Tl2MgF4 (I4/mmm)

Tl2MgF4 was derived from Tl2ZnF4 (I4/mmm; itself a constructed crystal) by replacing Zn by Mg.

How was it computed?
Structure relaxed by r2SCAN in our DFT code. Relaxed separately: the hybrid HSE06 (VASP), PBEsol (our DFT code) and the machine-learned potential PET-MAD-S 1.6.

Computing times, on virtual CPUs of a shared AMD EPYC server
Method | k-points | One run
r2SCAN (our DFT code) | 7×7×7 | 38 s on 1 CPU
PBEsol (our DFT code) | 7×7×7 | 25 s on 1 CPU
HSEsol (our DFT code) | 4×4×4 | 51 s on 1 CPU
HSE06 (VASP) | 4×4×4 | not given
PET-MAD-S 1.6 | n/a | under 1 s on 1 CPU
One run is the wall time to compute the 7-atom cell from scratch, at fixed geometry with those k-points, plus any analysis of its bands, orbitals and charges, which differs between methods. Semilocal runs correct the energies, forces and stresses of HSEsol (our DFT code) and HSE06 (VASP) for a coarse k-mesh, and a single run's time leaves them out.

Spin-orbit coupling is left out of the properties listed below, though the crystal holds Tl. The HSE06 k-mesh is coarse, which can put its gap about 0.05 eV off.

Where are the atoms?
The crystal is tetragonal, I4/mmm (No. 139), with a = 4.000 Å, c = 14.273 Å. Its sites are F 4c (0, 1/2, 0), 4e (0, 0, 0.1385); Mg 2a (0, 0, 0); Tl 4e (0, 0, 0.3493). Mg has 6 F at 1.98 to 2.00 Å.

What does the calculation predict?
Band gap (eV): r2SCAN gives 4.04, HSE06 gives 4.81, PBEsol gives 3.47
Formation energy (eV/atom): r2SCAN gives −2.738, HSE06 gives −2.611, PBEsol gives −2.479, PET-MAD-S 1.6 gives −2.769
Volume per atom (Å³): r2SCAN gives 16.32, HSE06 gives 17.01, PBEsol gives 16.12, PET-MAD-S 1.6 gives 16.23
Mean static permittivity: r2SCAN gives 28.3, PBEsol gives 31.3
Harmonic-mean electron mass (m_e): r2SCAN gives 0.434, PBEsol gives 0.414
Harmonic-mean hole mass (m_e): r2SCAN gives 0.95, PBEsol gives 0.89
Mean electronic permittivity: r2SCAN gives 3.32, PBEsol gives 3.57

In r2SCAN the gap is direct; the valence edge is mainly F p and Tl s; the conduction edge is mainly Tl p. The cohesive energies that follow leave out zero-point motion and spin-orbit coupling. Auxiliary-field quantum Monte Carlo (AFQMC, in our DFT code with VASP) gives a cohesive energy of 4.07 ± 0.11 eV/atom at the r2SCAN geometry, while PBEsol gives 4.18, r2SCAN gives 4.07, Hartree-Fock gives 2.77 and the RPA on Hartree-Fock's orbitals gives 3.85.

What is known of its stability?
At 0 K, r2SCAN finds no imaginary vibration at the zone centre, though PBEsol finds almost no stiffness against one strain.